Relaxed point defects in CeCdF6 (R-3)

Each is one defect in a periodic cell, named by the atoms that it adds and removes. Nearby atoms may have rearranged, and its site needn't be the most stable one. Unless it was free, the lattice is the bulk crystal's, which may come from another functional.

O in place of one F atom (Cd6Ce6F35O, charge -1), loosely relaxed in r2SCAN:
48
Lattice="6.1199 -7.0667 -5.0541 -3.06 8.8334 -5.0541 6.1199 7.0667 5.0541" pbc="T T T"
F 2.664 3.439 -8.803
F 1.422 4.722 -6.393
F 4.338 -0.59 -6.349
F 6.449 1.825 -6.339
F 3.377 7.104 -6.276
F 4.392 4.069 -6.211
Ce 0.066 3.588 -5.13
Ce 6.105 3.516 -5.033
Ce 9.146 8.801 -5.006
F 1.71 2.942 -3.878
F -0.299 5.333 -3.905
O 7.927 -2.927 -3.825
F 4.715 -2.337 -3.822
F 2.721 -0.033 -3.788
F 4.819 2.28 -3.807
F 7.814 3.004 -3.8
F 5.775 5.254 -3.786
F 7.798 7.625 -3.766
F 1.727 7.712 -3.816
F -1.386 8.245 -3.783
F 4.763 8.265 -3.836
F 2.744 10.551 -3.765
Cd 6.266 -3.495 -2.625
Cd 9.222 1.782 -2.564
Cd 3.042 1.762 -2.509
Cd 6.03 7.031 -2.47
Cd 0.016 7.063 -2.522
F 3.444 3.511 -1.315
F 9.515 3.576 -1.279
F 1.295 5.851 -1.277
F 6.456 8.889 -1.301
F 4.475 11.211 -1.291
F 4.436 0.546 -1.25
F 10.555 0.592 -1.215
F 1.296 1.097 -1.247
F 7.466 1.218 -1.244
F 7.478 5.879 -1.219
F 4.329 6.445 -1.239
F 1.339 11.747 -1.214
F 3.406 14.119 -1.171
Ce 6.136 0.023 -0.014
Ce 9.171 5.301 -0.002
Ce 2.969 5.203 0.095
F 4.841 9.552 1.229
F 7.89 4.113 1.272
F 4.844 4.769 1.266
F 2.715 7.116 1.266
Cd 6.102 3.55 2.522

O in place of one F atom (Cd6Ce6F35O, charge +1), loosely relaxed in r2SCAN:
48
Lattice="6.1199 -7.0667 -5.0541 -3.06 8.8334 -5.0541 6.1199 7.0667 5.0541" pbc="T T T"
Cd 2.991 5.275 -7.542
F 4.306 -0.595 -6.445
F 6.366 1.783 -6.329
F 4.468 4.162 -6.307
F 1.278 4.597 -6.335
F 3.311 7.035 -6.216
Ce 3.075 -1.722 -5.068
Ce 6.176 3.568 -5.109
Ce 3.109 8.827 -5.017
Ce 0.134 3.439 -4.903
F -1.294 8.301 -4.08
F 7.907 2.905 -3.977
F 5.873 -5.297 -3.873
O 7.775 -2.793 -3.868
F 4.793 -2.359 -3.892
F -0.281 5.286 -3.86
F 5.984 5.334 -3.873
F 2.868 0.039 -3.829
F 8.014 7.727 -3.803
F 4.85 8.308 -3.828
F 4.898 2.491 -3.731
F 1.892 3.115 -3.686
F 1.821 7.73 -3.653
Cd -0.102 7.14 -2.653
Cd 6.267 7.13 -2.587
Cd 3.199 1.782 -2.486
Cd 9.167 1.794 -2.548
Cd 3.322 12.21 -2.344
F 4.407 6.45 -1.456
F 7.411 1.047 -1.399
F 1.321 1.233 -1.405
F 1.403 11.742 -1.384
F 1.16 5.821 -1.322
F 10.457 0.584 -1.217
F 9.384 3.579 -1.245
F 7.436 5.891 -1.159
F 4.43 0.571 -1.121
F 3.569 3.578 -1.095
F 6.561 8.759 -1.094
F 4.485 10.93 -1.043
Ce 2.941 5.448 -0.297
F 2.997 7.05 1.108
F 5.946 1.837 1.205
F 7.832 4.25 1.324
F 4.963 9.403 1.484
F 2.94 4.262 1.861
F 6.299 5.371 3.613
Ce 6.13 7.137 4.919

O in place of one F atom (Cd6Ce6F35O, atomic moments summing to 0.8 μB), loosely relaxed in r2SCAN:
48
Lattice="6.1199 -7.0667 -5.0541 -3.06 8.8334 -5.0541 6.1199 7.0667 5.0541" pbc="T T T"
F 2.697 3.451 -8.824
Cd 3.061 5.282 -7.581
F 4.372 -0.595 -6.338
F 6.461 1.797 -6.311
F 1.332 4.707 -6.328
F 4.428 4.095 -6.25
Ce 3.065 -1.76 -5.06
Ce 0.017 3.538 -5.062
Ce 6.135 3.529 -5.048
F 4.783 8.268 -3.856
O 7.818 -2.949 -3.822
F 4.752 -2.35 -3.838
F 2.753 -0.038 -3.782
F 4.84 2.338 -3.781
F 1.713 2.943 -3.847
F 7.839 2.962 -3.832
F -0.28 5.274 -3.804
F 5.815 5.256 -3.781
F 7.894 7.628 -3.828
F 1.763 7.683 -3.763
F -1.346 8.262 -3.84
F 2.752 10.569 -3.792
Cd 6.156 7.087 -2.561
Cd 3.08 1.776 -2.532
Cd 9.194 1.771 -2.528
Cd 0.006 7.071 -2.529
F 6.41 -1.732 -1.253
F 7.445 1.165 -1.277
F 3.431 3.614 -1.329
F 9.498 3.577 -1.268
F 4.4 6.535 -1.31
F 6.462 8.883 -1.282
F 1.323 11.761 -1.272
F 4.429 0.595 -1.21
F 10.57 0.591 -1.238
F 1.348 1.202 -1.249
F 1.321 5.869 -1.184
F 7.487 5.899 -1.223
F 4.445 11.191 -1.232
Ce 3.101 5.344 -0.066
Ce 0.022 0.005 -0.015
Ce 6.129 0.006 0
F 7.848 4.139 1.245
F 4.701 4.658 1.224
F 2.768 7.052 1.234
F 4.816 9.453 1.266
Cd 6.125 3.534 2.528
F 6.463 5.353 3.76

O in place of one F atom (Cd6Ce6F35O, charge +2, atomic moments summing to 0.9 μB), loosely relaxed in r2SCAN:
48
Lattice="6.1199 -7.0667 -5.0541 -3.06 8.8334 -5.0541 6.1199 7.0667 5.0541" pbc="T T T"
Cd 2.784 5.198 -7.392
F 4.339 -0.575 -6.415
F 6.325 1.824 -6.378
F 4.478 4.245 -6.311
F 1.063 4.604 -6.266
F 3.301 7.039 -6.279
Ce 3.119 -1.74 -5.062
Ce 6.194 3.593 -5.127
Ce 3.108 8.8 -4.981
Ce 0.043 3.365 -4.796
F -1.205 8.348 -4.225
F 7.894 2.781 -4.032
F 6.026 -5.212 -3.902
O 7.798 -3.048 -3.855
F 4.879 -2.396 -3.901
F 6.072 5.359 -3.875
F 4.889 8.261 -3.87
F 2.925 0.019 -3.819
F 8.191 7.786 -3.792
F 4.905 2.591 -3.7
F 1.887 3.106 -3.68
F -0.3 5.227 -3.737
F 1.866 7.655 -3.58
Cd -0.165 7.188 -2.709
Cd 6.442 7.194 -2.656
Cd 3.244 1.775 -2.512
Cd 9.103 1.767 -2.494
Cd 3.384 12.21 -2.316
F 4.52 6.638 -1.524
F 7.368 1.025 -1.379
F 1.352 1.34 -1.449
F 1.418 11.757 -1.415
F 9.427 3.574 -1.255
F 1.13 5.901 -1.265
F 10.427 0.582 -1.175
F 7.492 5.916 -1.161
F 6.546 8.779 -1.092
F 4.434 0.638 -1.049
F 3.441 3.686 -1.05
F 4.399 10.901 -0.925
Ce 3.018 5.652 -0.517
Ce 0.06 0.135 -0.21
F 2.916 6.855 1.178
F 5.985 1.803 1.254
F 7.879 4.225 1.313
F 4.888 9.205 1.494
F 2.885 4.01 1.858
F 6.292 5.42 3.555
